Relaxed structures: Fm-3m LaS(100) on I-42d CuGaTe2(110)

6 cells of LaS(100) on 2 of CuGaTe2(110), with [011] along [1-10]; the film is strained by +2.3% and −3.8% in the plane and +0.4% along its normal. The learned potential PET-MAD placed the film on the substrate, for up to three pairs of terminations. DFT then relaxed up to 6 Å on each side of the interface, with the rest of the substrate held and the rest of the film rigid, and the same atoms of each slab alone.

The interface (22 Cu, 22 Ga, 24 La, 24 S and 44 Te atoms), relaxed in r2SCAN+rVV10:
136
Lattice="4.9109 6.925 0 -9.7651 6.925 0 0 0 48" pbc="T T F"
Te -5.002 6.11 7.211
Te 2.336 6.11 7.211
Te -0.088 2.702 7.494
Te -2.515 9.627 7.494
Cu -5.235 3.822 8.185
Cu 2.103 3.822 8.185
Ga -2.907 7.133 8.155
Ga 4.431 7.133 8.155
Cu -5.907 6.836 9.506
Cu 1.431 6.836 9.506
Ga -1.241 3.525 9.691
Te -8.438 6.148 9.749
Te -1.1 6.148 9.749
Te -6.102 9.444 9.657
Te 1.236 9.444 9.657
Ga -3.668 10.45 9.691
Te -4.848 6.083 11.74
Te 2.49 6.083 11.74
Cu 0 0.014 11.8
Cu -2.427 6.939 11.8
Ga -7.308 10.366 11.804
Ga 0.03 10.366 11.804
Te -0.034 2.576 11.855
Te -2.461 9.501 11.855
Cu -1.214 3.462 13.928
Te -1.235 6.019 13.879
Ga -6.096 6.925 13.928
Ga 1.242 6.925 13.928
Cu -3.641 10.387 13.928
Te -3.662 12.944 13.879
Te -3.634 2.637 13.977
Te -6.061 9.562 13.977
Te 0.035 2.637 16.002
Te -2.392 9.562 16.002
Ga 0 0 16.05
Cu -4.883 3.463 16.05
Cu 2.455 3.463 16.05
Te -4.904 6.019 16.099
Te 2.434 6.02 16.099
Ga -2.427 6.925 16.05
Te -6.117 9.482 18.124
Te 1.221 9.482 18.124
Ga -1.214 3.462 18.173
Te -8.516 6.099 18.222
Te -1.178 6.099 18.222
Cu -6.096 6.925 18.173
Cu 1.242 6.925 18.173
Ga -3.641 10.387 18.173
Te -4.847 6.099 20.246
Te 2.491 6.099 20.246
Cu 0 0 20.295
Te -0.021 2.557 20.344
Ga -4.883 3.463 20.295
Ga 2.455 3.463 20.295
Cu -2.427 6.925 20.295
Te -2.448 9.482 20.344
Cu -1.214 3.462 22.418
Te -1.235 6.019 22.369
Ga -6.096 6.925 22.418
Ga 1.242 6.925 22.418
Cu -3.641 10.387 22.418
Te -3.662 12.944 22.369
Te -3.634 2.637 22.466
Te -6.061 9.562 22.466
Te 0.12 2.604 24.443
Cu -0.107 10.48 24.412
Te 2.511 5.935 24.543
Ga -2.482 6.972 24.501
Te -2.491 9.61 24.534
Te -4.967 6.078 24.637
Ga -9.713 6.899 24.585
Cu -7.213 10.302 24.644
Ga -1.367 3.468 26.396
Te 1.135 9.478 26.377
Cu 1.285 6.965 26.469
Te -1.118 6.083 26.565
Cu -6.067 6.929 26.823
Ga -3.731 10.38 26.771
Te -8.54 6.134 26.882
Te -6.216 9.498 26.872
Cu -2.67 6.977 28.311
Cu 4.352 7.193 28.344
Te -0.423 2.781 28.789
Te -4.778 5.773 28.829
Te 2.049 6.322 28.847
Te -2.208 9.406 28.785
Ga 0.556 9.975 28.933
Ga 2.257 3.587 29.13
La -2.365 4.179 31.334
La 0.211 7.721 31.39
La 3.363 5.326 31.65
La 0.994 1.958 31.659
La -5.547 6.52 31.82
La -3.098 9.988 31.841
S -3.522 12.886 31.782
S -2.63 7.07 31.941
S -1.9 1.358 31.979
S 0.461 4.824 31.962
S -5.886 9.364 31.969
S -0.251 10.556 32.029
S 0.95 1.913 34.648
S -2.303 4.215 34.612
S 3.402 5.38 34.649
S 0.161 7.681 34.607
S -5.55 6.52 34.738
S -3.092 9.985 34.742
La 0.542 4.799 34.846
La -2.686 7.094 34.846
La -3.502 12.873 34.814
La 3.003 8.267 34.852
La -5.95 9.411 34.861
La -0.237 10.56 34.88
La 0.957 1.908 37.705
La -2.299 4.216 37.705
S 0.555 4.793 37.698
La 3.412 5.371 37.705
La -5.553 6.525 37.705
S -2.7 7.101 37.698
La 0.157 7.679 37.705
S 3.01 8.255 37.698
S -5.955 9.409 37.698
La -3.098 9.987 37.705
S -0.245 10.564 37.698
S -3.5 12.872 37.698
La 0.554 4.791 40.512
La -2.701 7.1 40.512
La 3.009 8.254 40.512
La -5.956 9.408 40.512
La -0.246 10.562 40.512
La -3.501 12.87 40.512
S 0.954 1.905 40.766
S -2.301 4.213 40.766
S 3.41 5.367 40.766
S -5.556 6.521 40.766
S 0.155 7.675 40.766
S -3.1 9.984 40.766

The strained slab of Fm-3m LaS(100) alone (24 La and 24 S atoms), relaxed in r2SCAN+rVV10:
48
Lattice="4.9109 6.925 0 -9.7651 6.925 0 0 0 22.4" pbc="T T F"
S 0.542 4.795 6.676
S -2.712 7.103 6.677
S 2.997 8.258 6.679
S -5.968 9.412 6.676
S -0.256 10.566 6.68
S -3.512 12.874 6.676
La 0.941 1.911 6.931
La -2.313 4.22 6.931
La 3.397 5.373 6.931
La -5.569 6.528 6.931
La 0.142 7.681 6.929
La -3.113 9.99 6.931
S 0.942 1.91 9.741
S -2.313 4.219 9.74
La 0.544 4.796 9.744
S 3.397 5.373 9.741
S -5.568 6.527 9.742
La -2.711 7.105 9.744
S 0.143 7.681 9.741
La 3 8.259 9.744
La -5.966 9.414 9.745
S -3.113 9.99 9.742
La -0.256 10.568 9.745
La -3.511 12.876 9.745
La 0.945 1.907 12.663
La -2.31 4.215 12.663
S 0.544 4.792 12.656
La 3.401 5.37 12.663
La -5.565 6.524 12.663
S -2.711 7.1 12.656
La 0.146 7.678 12.663
S 2.999 8.254 12.656
S -5.966 9.408 12.656
La -3.109 9.986 12.663
S -0.256 10.563 12.656
S -3.511 12.871 12.656
La 0.543 4.79 15.47
La -2.713 7.099 15.47
La 2.998 8.253 15.47
La -5.968 9.407 15.47
La -0.257 10.561 15.47
La -3.512 12.869 15.47
S 0.943 1.904 15.724
S -2.312 4.212 15.724
S 3.398 5.366 15.724
S -5.567 6.52 15.724
S 0.144 7.674 15.724
S -3.111 9.983 15.724
